Relaxed structures: P42/mnm RuO2(101) on I4/mcm CoSn2(110)

2 cells of RuO2(101) on 2 of CoSn2(110), with [10-1] along [001]; the film is strained by −0.5% and −0.5% in the plane and +0.4% along its normal. The learned potential PET-MAD placed the film on the substrate, for up to three pairs of terminations. DFT then relaxed up to 6 Å on each side of the interface, with the rest of the substrate held and the rest of the film rigid, and the same atoms of each slab alone.

The interface (12 Co, 40 O, 20 Ru and 24 Sn atoms), relaxed in r2SCAN+rVV10:
96
Lattice="2.8163 4.6258 0 -7.5978 4.6258 0 0 0 38.4" pbc="T T F"
Sn -0.583 0.359 6.836
Sn -3.213 1.96 6.839
Sn -2.974 4.985 6.836
Sn -5.603 6.585 6.839
Sn -5.697 3.47 8.253
Sn -0.49 3.47 8.253
Co 0.706 1.159 9.146
Co -3.094 3.471 9.148
Co 2.113 3.471 9.148
Co -1.685 5.785 9.146
Sn -1.9 1.157 9.773
Sn -4.29 5.783 9.773
Sn 0.759 2.707 11.29
Sn -1.747 4.233 11.29
Sn -1.631 7.333 11.29
Sn -4.138 8.859 11.29
Sn -1.899 1.156 12.76
Sn -4.29 5.782 12.76
Co 0.704 1.156 13.501
Co -3.095 3.469 13.501
Co 2.112 3.469 13.501
Co -1.687 5.782 13.501
Sn -0.523 3.476 14.315
Sn -2.862 8.071 14.315
Sn -0.613 0.374 15.647
Sn -5.577 6.566 15.647
Sn -3.059 4.969 15.741
Sn -0.372 6.503 15.741
Sn -5.639 3.456 17.337
Sn -0.532 3.517 17.337
Co 2.063 3.518 17.777
Co -6.83 5.761 17.777
Co -3.057 3.153 18.054
Co -1.987 5.672 18.053
Sn -1.576 1.042 18.595
Sn -4.543 6.018 18.594
O 0.466 1.269 19.755
O -3.324 3.6 19.825
O -1.469 5.641 19.825
O -5.28 7.938 19.755
Ru -2.778 1.957 20.594
Ru 0.557 3.077 20.615
Ru -6.532 4.223 20.615
Ru -3.179 5.372 20.594
O -1.199 2.849 21.388
O 0.641 4.875 21.411
O -4.973 5.124 21.411
O -3.112 7.184 21.388
O 1.364 2.759 22.367
O -7.186 4.794 22.367
O -3.392 2.486 22.461
O -2.428 5.069 22.461
Ru -1.823 3.406 23.183
Ru 1.475 4.571 23.162
Ru -5.627 5.725 23.162
Ru -2.331 6.885 23.184
O -1.207 1.758 23.957
O -5.031 4.082 23.962
O -0.258 4.346 23.963
O -4.078 6.676 23.957
O -2.459 3.971 24.974
O 2.285 4.268 24.957
O -6.268 6.305 24.957
O -1.537 6.58 24.974
Ru -0.415 1.46 25.739
Ru -4.214 3.773 25.739
Ru -0.907 4.929 25.741
Ru -4.705 7.242 25.741
O -0.257 3.278 26.501
O -4.055 5.59 26.501
O 0.63 5.901 26.5
O -3.169 8.214 26.5
O 0.381 1.168 27.518
O -3.418 3.481 27.518
O -1.532 5.502 27.52
O -5.331 7.815 27.52
Ru -2.819 1.834 28.306
Ru 0.529 2.967 28.304
Ru -6.618 4.147 28.306
Ru -3.27 5.28 28.304
O -1.241 2.758 29.058
O 0.625 4.791 29.059
O -5.04 5.071 29.058
O -3.174 7.104 29.059
O -3.472 2.41 30.08
O 1.339 2.65 30.079
O -7.271 4.723 30.08
O -2.46 4.963 30.079
Ru -1.775 3.289 30.828
Ru 1.344 4.559 30.828
Ru -5.574 5.601 30.828
Ru -2.455 6.872 30.828
O -1.379 1.637 31.566
O -5.178 3.95 31.566
O -0.308 4.154 31.568
O -4.107 6.467 31.568

The strained slab of P42/mnm RuO2(101) alone (40 O and 20 Ru atoms), relaxed in r2SCAN+rVV10:
60
Lattice="2.8163 4.6258 0 -7.5978 4.6258 0 0 0 25.6" pbc="T T F"
O 0.549 1.262 6.978
O -3.25 3.575 6.978
O -1.531 5.698 6.978
O -5.33 8.01 6.978
Ru -2.875 1.923 7.717
Ru 0.628 2.961 7.716
Ru -6.674 4.236 7.717
Ru -3.171 5.274 7.716
O -1.168 2.804 8.47
O 0.627 4.881 8.47
O -4.967 5.117 8.47
O -3.172 7.194 8.47
O -3.394 2.506 9.476
O 1.384 2.768 9.476
O -7.193 4.819 9.476
O -2.415 5.081 9.476
Ru -1.817 3.411 10.237
Ru 1.463 4.584 10.237
Ru -5.615 5.723 10.237
Ru -2.336 6.897 10.237
O -1.225 1.766 11.027
O -5.024 4.079 11.027
O -0.27 4.355 11.028
O -4.069 6.668 11.028
O -2.47 3.986 12.028
O 2.274 4.268 12.029
O -6.268 6.299 12.028
O -1.525 6.581 12.029
Ru -0.419 1.461 12.804
Ru -4.218 3.774 12.804
Ru -0.91 4.931 12.806
Ru -4.709 7.243 12.806
O -0.26 3.279 13.567
O -4.059 5.592 13.567
O 0.626 5.902 13.566
O -3.172 8.215 13.566
O 0.378 1.169 14.583
O -3.421 3.482 14.583
O -1.536 5.503 14.585
O -5.335 7.816 14.585
Ru -2.823 1.835 15.371
Ru 0.525 2.969 15.369
Ru -6.622 4.148 15.371
Ru -3.274 5.281 15.369
O -1.245 2.759 16.123
O 0.621 4.793 16.125
O -5.043 5.072 16.123
O -3.178 7.105 16.125
O -3.475 2.411 17.145
O 1.335 2.651 17.145
O -7.274 4.724 17.145
O -2.464 4.964 17.145
Ru -1.779 3.29 17.894
Ru 1.34 4.56 17.893
Ru -5.578 5.603 17.894
Ru -2.459 6.873 17.893
O -1.383 1.639 18.631
O -5.182 3.951 18.631
O -0.312 4.155 18.633
O -4.111 6.468 18.633

The interface (12 Co, 40 O, 20 Ru and 24 Sn atoms), relaxed in r2SCAN+rVV10:
96
Lattice="2.8163 4.6258 0 -7.5978 4.6258 0 0 0 40.32" pbc="T T F"
Sn 1.375 2.332 7.209
Sn -1.016 6.957 7.209
Sn -6.192 3.772 8.091
Sn -0.985 3.772 8.091
Co -3.093 3.458 9.482
Co -6.88 5.785 9.485
Co -1.673 5.785 9.485
Co -5.484 8.084 9.482
Sn -1.87 1.143 9.785
Sn -4.26 5.768 9.785
Sn -4.459 2.715 11.519
Sn 0.748 2.715 11.519
Sn -1.736 4.226 11.546
Sn -4.127 8.852 11.546
Sn -1.899 1.156 12.982
Sn -4.29 5.782 12.982
Co 0.704 1.156 13.723
Co -3.095 3.469 13.723
Co 2.112 3.469 13.723
Co -1.687 5.782 13.723
Sn -5.698 3.469 14.464
Sn -0.491 3.469 14.464
Sn -0.607 0.507 15.906
Sn -3.106 4.963 15.9
Sn -5.549 6.628 15.949
Sn -0.387 6.552 15.962
Sn -0.505 3.678 17.558
Sn -3.023 8.091 17.55
Co 2.046 3.704 17.983
Co -1.912 5.802 17.963
Co -6.657 5.912 18.149
Co -3.051 3.29 18.161
Sn -1.431 1.294 19.111
Sn -4.183 5.436 19.089
Sn -1.422 6.81 20.15
Sn 1.323 2.889 20.193
O 1.161 5.622 21.207
O -4.19 5.804 21.18
O -5.512 3.406 21.253
O -0.481 3.521 21.254
Ru -0.575 5.25 22.108
Ru -4.376 7.602 22.094
Ru -0.101 1.759 22.159
Ru -3.843 4.147 22.153
O -3.352 2.445 22.939
O -7.175 4.739 22.934
O -2.281 4.971 22.942
O 1.499 2.624 22.957
O -0.743 2.463 23.895
O -4.551 4.746 23.892
O 0.312 5.003 23.912
O -3.512 7.284 23.907
Ru -2.485 2.167 24.684
Ru 0.838 3.315 24.681
Ru -6.289 4.462 24.68
Ru -2.968 5.626 24.683
O -2.381 3.976 25.484
O 2.399 4.23 25.487
O -6.186 6.286 25.487
O -1.402 6.55 25.486
O -1.667 1.857 26.473
O 0.186 3.902 26.47
O -5.468 4.171 26.47
O -3.612 6.211 26.47
Ru -1.558 3.674 27.251
Ru 1.75 4.83 27.253
Ru -5.357 5.987 27.251
Ru -2.049 7.143 27.253
O 0.47 1.175 28.012
O -3.329 3.488 28.012
O -1.399 5.491 28.014
O -5.198 7.804 28.014
O -0.761 3.381 29.03
O 1.124 5.403 29.033
O -4.56 5.694 29.03
O -2.675 7.716 29.033
Ru -0.163 1.735 29.818
Ru -3.962 4.048 29.818
Ru -0.614 5.181 29.816
Ru -4.413 7.494 29.816
O -3.334 2.379 30.572
O 1.416 2.658 30.57
O -7.133 4.692 30.572
O -2.383 4.971 30.57
O -0.815 2.31 31.593
O -4.614 4.623 31.593
O 0.196 4.863 31.592
O -3.603 7.176 31.592
Ru -2.615 2.147 32.34
Ru 0.881 3.189 32.341
Ru -6.414 4.46 32.34
Ru -2.918 5.502 32.341
O -2.522 3.851 33.078
O 2.348 4.055 33.08
O -6.321 6.164 33.078
O -1.451 6.367 33.08

The interface (12 Co, 40 O, 20 Ru and 24 Sn atoms), relaxed in r2SCAN+rVV10:
96
Lattice="2.8163 4.6258 0 -7.5978 4.6258 0 0 0 38.4" pbc="T T F"
Sn -4.297 5.785 6.695
Sn 0.91 5.785 6.695
Co 0.698 1.153 7.639
Co -3.095 3.47 7.639
Co 2.112 3.47 7.639
Co -1.692 5.779 7.639
Sn -5.698 3.47 7.956
Sn -0.491 3.47 7.956
Sn -3.03 5.014 9.699
Sn 2.177 5.014 9.699
Sn -5.556 6.551 9.697
Sn -0.349 6.551 9.697
Sn -5.699 3.47 11.066
Sn -0.492 3.47 11.066
Co 0.704 1.156 11.876
Co -3.095 3.469 11.876
Co 2.112 3.469 11.876
Co -1.687 5.782 11.876
Sn -1.899 1.156 12.617
Sn -4.29 5.782 12.617
Sn 0.789 2.689 14.095
Sn -6.98 4.249 14.096
Sn -1.737 4.225 14.06
Sn -1.64 7.336 14.06
Sn -1.876 1.153 15.634
Sn -4.305 5.802 15.634
Co -3.123 3.498 16.183
Co -1.651 5.771 16.183
Co 2.112 3.476 16.409
Co -6.889 5.786 16.409
Sn -0.39 3.411 17.057
Sn -5.798 3.534 17.058
Sn -3.605 2.263 18.363
Sn -2.525 4.776 18.365
Sn 2.135 4.942 18.784
Sn -5.6 6.482 18.784
O 0.225 4.546 19.78
O -5.076 4.603 19.779
O -1.126 2.088 19.893
O -3.822 6.899 19.892
Ru 0.475 2.856 20.755
Ru -3.347 5.169 20.77
Ru -0.066 6.342 20.77
Ru -3.875 8.675 20.755
O -2.837 3.497 21.568
O 2.024 3.702 21.614
O -6.653 5.813 21.614
O -1.786 6.026 21.568
O -2.002 1.397 22.571
O -0.245 3.514 22.555
O -5.777 3.712 22.555
O -4.034 5.804 22.571
Ru -1.959 3.203 23.332
Ru 1.344 4.357 23.345
Ru -5.758 5.51 23.345
Ru -2.45 6.672 23.332
O 0.102 0.635 24.144
O -3.697 2.959 24.136
O -1.868 5.017 24.136
O -5.678 7.324 24.144
O -1.151 2.894 25.123
O 0.704 4.932 25.132
O -4.953 5.205 25.132
O -3.095 7.247 25.123
Ru -0.55 1.24 25.908
Ru -4.349 3.553 25.908
Ru -1.041 4.71 25.906
Ru -4.84 7.022 25.906
O 0.987 2.211 26.667
O -2.812 4.524 26.667
O -0.882 6.527 26.668
O -4.681 8.84 26.668
O -1.175 1.813 27.687
O -4.974 4.126 27.687
O -0.245 4.417 27.685
O -4.043 6.73 27.685
Ru 0.354 2.771 28.473
Ru -3.445 5.083 28.473
Ru -0.097 6.217 28.471
Ru -3.896 8.53 28.471
O -2.817 3.415 29.226
O 1.932 3.694 29.225
O -6.616 5.728 29.226
O -1.866 6.007 29.225
O -0.298 3.346 30.247
O -4.097 5.659 30.247
O 0.713 5.899 30.246
O -3.086 8.212 30.246
Ru -2.098 3.182 30.995
Ru 1.398 4.225 30.995
Ru -5.897 5.495 30.995
Ru -2.401 6.538 30.995
O 0.049 0.465 31.734
O -3.75 2.778 31.734
O -2.005 4.887 31.733
O -5.804 7.2 31.733
